Relaxed point defects in Sr2NiWO6 (I4/m)

Each is one defect in a periodic cell, named by the atoms that it adds and removes. Nearby atoms may have rearranged, and its site needn't be the most stable one. Unless it was free, the lattice is the bulk crystal's, which may come from another functional.

One O vacancy (Ni8O47Sr16W8), relaxed in r2SCAN:
79
Lattice="-11.0914 0 0 0 11.0914 0 5.5457 -5.5457 -7.9399" pbc="T T T"
O -1.121 -1.758 -7.938
O 4.306 -1.639 -7.938
O -3.942 -1.257 -7.937
O 4.301 3.927 -7.937
O -1.29 3.981 -7.938
O -2.63 -2.868 -6.053
Sr -5.562 -2.793 -5.972
O 2.77 -2.777 -6.017
Sr 2.788 0.012 -5.959
O -2.765 2.748 -6.021
Sr -5.552 2.767 -5.986
Sr 0.005 2.791 -5.968
O 2.757 2.771 -6.018
Sr -2.795 5.533 -5.968
Sr 2.764 5.533 -5.972
Sr 0.05 -2.782 -5.887
O -5.524 -0.02 -5.891
Sr -2.779 0.049 -5.914
O 0.021 -0.015 -5.887
O -5.561 5.557 -5.891
O -0.048 5.578 -5.89
O -4.378 -1.533 -3.98
O -7.073 -1.165 -3.97
O -1.524 -1.159 -3.981
W -5.554 -0.008 -3.971
W 0.004 0.001 -3.967
O 1.532 1.156 -3.951
O -6.695 1.524 -4.034
O -1.153 1.526 -3.988
Ni -8.301 2.76 -3.973
Ni -2.769 2.771 -3.973
O -4.381 4.022 -4.006
O 1.167 4.012 -3.961
O -7.07 4.387 -3.967
O -1.527 4.381 -3.976
W -5.542 5.547 -3.974
W -0.007 5.537 -3.969
O -4.014 6.702 -3.983
O 1.528 6.698 -3.99
O -6.698 7.073 -3.954
Ni -8.314 8.316 -3.968
Ni -2.755 8.306 -3.969
O 1.165 -1.524 -3.934
O -4.018 1.152 -3.946
O -1.149 7.069 -3.906
O -5.598 0.029 -2.05
Sr -5.495 2.765 -2.053
O -5.532 5.526 -2.054
Sr -8.342 -0.014 -1.973
Sr -2.781 -0.013 -1.969
O -0.022 0.007 -2.05
Sr -0.019 2.753 -1.97
O 0.019 5.52 -2.05
Sr -8.324 5.594 -2.027
Sr -2.758 5.557 -1.982
Sr -5.541 8.338 -1.974
Sr -0.007 8.313 -1.954
O -8.171 2.685 -1.888
O -2.771 2.772 -1.924
O -8.305 8.297 -1.92
O -2.784 8.323 -1.923
Ni -11.088 0.008 -0.001
Ni -5.645 0.089 -0.001
O -1.627 1.24 0
O -9.816 1.604 -0.005
O -4.326 1.638 -0.003
W -8.281 2.838 -0.001
W -2.789 2.77 0
O -3.89 4.331 -0.001
Ni -5.518 5.527 -0.001
Ni -0.018 5.522 0
O -7.149 6.773 0.001
O -1.619 6.795 -0.001
O -9.832 7.137 -0.003
O -4.315 7.169 -0.004
W -8.315 8.307 0
W -2.786 8.326 -0.001
O -9.498 9.816 -0.001
O -3.91 9.843 0
